Relaxed structures: monolayer BiOCl on TiS2

The learned potential PET-MAD placed the sheet on the contact. DFT then relaxed the sheet and the contact's outer planes.

The sheet on a slab of the contact (Bi20Cl20O20S60Ti30), relaxed in r2SCAN+rVV10:
150
Lattice="3.8515 11.5544 0 -11.5544 3.8515 0 0 0 31.3331" pbc="T T F"
S -0.856 1.712 7.098
S -3.68 3.509 7.098
S -9.586 3.766 7.098
S -0.599 5.05 7.098
S -6.505 5.306 7.098
S -3.424 6.847 7.098
S -9.329 7.104 7.098
S -0.342 8.388 7.098
S -6.248 8.644 7.098
S 2.739 9.928 7.098
S -3.167 10.185 7.098
S -9.072 10.442 7.098
S -0.086 11.726 7.098
S -5.991 11.982 7.098
S -2.91 13.523 7.098
Ti -4.793 1.883 8.52
Ti -1.712 3.424 8.52
Ti -7.617 3.68 8.52
Ti 1.369 4.964 8.52
Ti -4.536 5.221 8.52
Ti -10.442 5.478 8.52
Ti -1.455 6.761 8.52
Ti -7.361 7.018 8.52
Ti 1.626 8.302 8.52
Ti -4.279 8.559 8.52
Ti -1.198 10.099 8.52
Ti -7.104 10.356 8.52
Ti 1.883 11.64 8.52
Ti -4.023 11.897 8.52
Ti -6.847 13.694 8.52
S 0 0 9.938
S -2.824 1.797 9.938
S 0.257 3.338 9.938
S -5.649 3.595 9.938
S -2.568 5.135 9.938
S -8.473 5.392 9.938
S 0.513 6.676 9.938
S -5.392 6.933 9.938
S -2.311 8.473 9.938
S -8.216 8.73 9.938
S 0.77 10.014 9.938
S -5.135 10.271 9.938
S -2.054 11.811 9.938
S -7.96 12.068 9.938
S -4.878 13.608 9.938
S -0.941 1.84 12.917
S -9.633 3.885 12.877
S -0.683 5.174 12.933
S -6.543 5.415 12.918
S -9.393 7.226 12.88
S -0.42 8.507 12.941
S -6.285 8.754 12.893
S 2.655 10.054 12.899
S -3.219 10.293 12.938
S -9.15 10.567 12.887
S -0.158 11.846 12.95
S -6.031 12.097 12.876
S -2.954 13.637 12.929
S -3.746 3.623 12.962
S -3.482 6.955 12.956
Ti -7.689 3.81 14.329
Ti 1.3 5.094 14.309
Ti -10.512 5.606 14.288
Ti -7.432 7.145 14.3
Ti 1.559 8.433 14.333
Ti -7.174 10.482 14.28
Ti 1.818 11.774 14.346
Ti -4.093 12.032 14.331
Ti -6.917 13.822 14.275
Ti -4.86 2.019 14.386
Ti -1.776 3.562 14.368
Ti -4.603 5.358 14.38
Ti -1.52 6.902 14.377
Ti -4.349 8.695 14.359
Ti -1.265 10.239 14.371
S -0.051 0.135 15.714
S 0.208 3.471 15.744
S -8.557 5.549 15.719
S -8.286 8.883 15.7
S -8.016 12.212 15.698
S -4.972 13.758 15.736
S -2.886 1.936 15.795
S -5.75 3.736 15.788
S -2.637 5.279 15.8
S 0.462 6.812 15.769
S -5.493 7.079 15.773
S -2.394 8.62 15.79
S 0.712 10.153 15.781
S -5.233 10.42 15.753
S -2.15 11.951 15.785
Cl -0.619 0.731 19.029
Cl -8.303 4.545 19.018
Cl -4.445 4.573 19.006
Cl -0.61 4.58 19.011
Cl -8.309 8.4 19.033
Cl -4.45 8.428 19.003
Cl -0.596 8.425 19
Cl -8.316 12.273 19.037
Cl -4.451 12.267 19.005
Cl -0.589 12.274 19.008
Bi -6.379 2.642 20.387
Bi -2.528 2.64 20.39
Bi -10.233 6.494 20.403
Bi -6.377 6.493 20.389
Bi -2.526 6.491 20.384
Bi 1.318 6.496 20.393
Bi -6.374 10.345 20.391
Bi -2.527 10.346 20.391
Bi 1.32 10.347 20.394
Bi -6.377 14.196 20.402
O -4.454 2.643 21.659
O -0.603 2.644 21.665
O -10.231 4.567 21.665
O -6.378 4.567 21.656
O -2.527 4.572 21.659
O 1.321 4.567 21.662
O -8.304 6.491 21.66
O -4.453 6.494 21.655
O -0.603 6.495 21.659
O -6.377 8.418 21.656
O -2.527 8.421 21.656
O 1.32 8.418 21.662
O -8.305 10.344 21.659
O -4.453 10.345 21.657
O -0.602 10.346 21.661
O 3.248 10.346 21.665
O -6.377 12.269 21.661
O -2.527 12.271 21.658
O 1.322 12.273 21.664
O -4.452 14.195 21.66
Bi -0.606 0.715 22.931
Bi -8.302 4.569 22.928
Bi -4.452 4.568 22.922
Bi -0.605 4.569 22.927
Bi -8.304 8.421 22.924
Bi -4.451 8.417 22.923
Bi -0.605 8.42 22.926
Bi -8.307 12.268 22.926
Bi -4.451 12.27 22.928
Bi -0.603 12.273 22.927
Cl -6.379 2.642 24.315
Cl -2.53 2.645 24.316
Cl -10.228 6.494 24.314
Cl -6.378 6.494 24.312
Cl -2.53 6.497 24.315
Cl 1.326 6.493 24.314
Cl -6.378 10.343 24.312
Cl -2.53 10.346 24.314
Cl 1.323 10.345 24.316
Cl -6.377 14.194 24.315

The sheet on a slab of the contact (Bi22Cl22O22S64Ti32), relaxed in r2SCAN+rVV10:
162
Lattice="3.8515 11.5544 0 -11.5544 7.7029 0 0 0 31.1124" pbc="T T F"
S -0.883 1.765 7.056
S -3.771 3.691 7.056
S -0.642 5.135 7.056
S -6.66 5.617 7.056
S -3.53 7.061 7.056
S -9.548 7.543 7.056
S -0.401 8.505 7.056
S -6.419 8.987 7.056
S 2.728 9.95 7.056
S -3.29 10.431 7.056
S -9.308 10.912 7.056
S -0.161 11.875 7.056
S -6.178 12.357 7.056
S -3.049 13.801 7.056
S -9.067 14.283 7.056
S -5.938 15.727 7.056
Ti -1.765 3.531 8.455
Ti 1.364 4.975 8.455
Ti -4.654 5.456 8.455
Ti -1.524 6.901 8.455
Ti -7.543 7.382 8.455
Ti 1.605 8.345 8.455
Ti -4.413 8.826 8.455
Ti -10.431 9.308 8.455
Ti -1.284 10.271 8.455
Ti -7.302 10.752 8.455
Ti 1.845 11.715 8.455
Ti -4.172 12.196 8.455
Ti -1.043 13.641 8.455
Ti -7.061 14.122 8.455
Ti -3.932 15.566 8.455
Ti -6.82 17.492 8.455
S 0 0 9.851
S -2.889 1.926 9.851
S 0.241 3.37 9.851
S -5.777 3.852 9.851
S -2.648 5.296 9.851
S -8.666 5.777 9.851
S 0.481 6.74 9.851
S -5.537 7.221 9.851
S -2.407 8.666 9.851
S -8.425 9.147 9.851
S 0.722 10.11 9.851
S -5.296 10.591 9.851
S -2.167 12.036 9.851
S -8.184 12.517 9.851
S -5.055 13.962 9.851
S -7.944 15.887 9.851
S -0.902 1.738 12.76
S -3.839 3.679 12.778
S -0.67 5.115 12.754
S -6.716 5.599 12.838
S -3.597 7.049 12.79
S -9.578 7.514 12.827
S -0.444 8.488 12.758
S -6.47 8.967 12.837
S 2.714 9.921 12.78
S -3.353 10.424 12.808
S -9.331 10.887 12.81
S -0.219 11.862 12.767
S -6.219 12.338 12.843
S -3.109 13.788 12.83
S -9.082 14.256 12.798
S -5.973 15.702 12.841
Ti -1.82 3.504 14.128
Ti -1.58 6.875 14.143
Ti 1.789 11.687 14.14
Ti 1.308 4.95 14.182
Ti -4.703 5.433 14.206
Ti -7.589 7.369 14.249
Ti 1.549 8.317 14.161
Ti -4.462 8.808 14.21
Ti -10.485 9.284 14.198
Ti -1.337 10.241 14.166
Ti -7.352 10.742 14.235
Ti -4.219 12.179 14.242
Ti -1.093 13.613 14.191
Ti -7.111 14.109 14.239
Ti -3.977 15.55 14.25
Ti -6.871 17.475 14.224
S -2.686 5.259 15.545
S 0.405 6.727 15.548
S 0.661 10.092 15.533
S 0.918 13.453 15.53
S 0.157 3.357 15.568
S -5.579 7.199 15.627
S -2.446 8.627 15.571
S -8.507 9.126 15.628
S -5.348 10.565 15.631
S 3.764 11.54 15.596
S -2.201 12 15.605
S -8.272 12.492 15.624
S -5.116 13.938 15.642
S -1.962 15.378 15.623
S -8.033 15.867 15.616
S -4.886 17.31 15.638
Cl -3.084 2.101 18.835
Cl -6.924 5.939 18.784
Cl 0.78 5.921 18.816
Cl -3.09 5.967 18.818
Cl -10.777 9.783 18.796
Cl -6.927 9.794 18.79
Cl -3.086 9.814 18.793
Cl 0.775 9.783 18.832
Cl -6.932 13.653 18.79
Cl -3.078 13.652 18.782
Cl -6.93 17.498 18.789
Bi -5.008 4.021 20.176
Bi -1.15 4.019 20.191
Bi -8.856 7.872 20.165
Bi -5.004 7.87 20.171
Bi -1.154 7.87 20.192
Bi -8.856 11.722 20.171
Bi -5.003 11.72 20.165
Bi -1.158 11.724 20.18
Bi 2.704 11.72 20.18
Bi -8.852 15.571 20.176
Bi -5.004 15.572 20.161
O -1.15 2.092 21.447
O -3.08 4.021 21.449
O 0.775 4.016 21.446
O -8.855 5.944 21.432
O -5.006 5.947 21.442
O -10.779 7.869 21.439
O -6.931 7.871 21.435
O -3.08 7.873 21.447
O 0.774 7.868 21.449
O -8.855 9.793 21.437
O -5.004 9.799 21.438
O -1.156 9.797 21.448
O 2.702 9.795 21.444
O -6.929 11.721 21.436
O -3.081 11.723 21.44
O 0.773 11.722 21.446
O -8.854 13.645 21.442
O -5.003 13.649 21.433
O -1.157 13.648 21.444
O -6.927 15.573 21.436
O -3.081 15.574 21.436
O -1.152 5.944 21.451
Bi -3.081 2.092 22.711
Bi -6.934 5.947 22.702
Bi -3.084 5.943 22.714
Bi 0.778 5.945 22.715
Bi -10.777 9.794 22.71
Bi -6.93 9.796 22.701
Bi -3.083 9.798 22.711
Bi 0.775 9.798 22.711
Bi -6.926 13.645 22.702
Bi -3.083 13.65 22.705
Bi -6.925 17.496 22.704
Cl -5.007 4.021 24.095
Cl -1.152 4.018 24.097
Cl -8.853 7.869 24.093
Cl -5.007 7.873 24.095
Cl -1.152 7.872 24.097
Cl -8.851 11.72 24.094
Cl -5.006 11.725 24.093
Cl -1.153 11.725 24.096
Cl 2.701 11.72 24.095
Cl -8.851 15.572 24.094
Cl -5.004 15.574 24.093
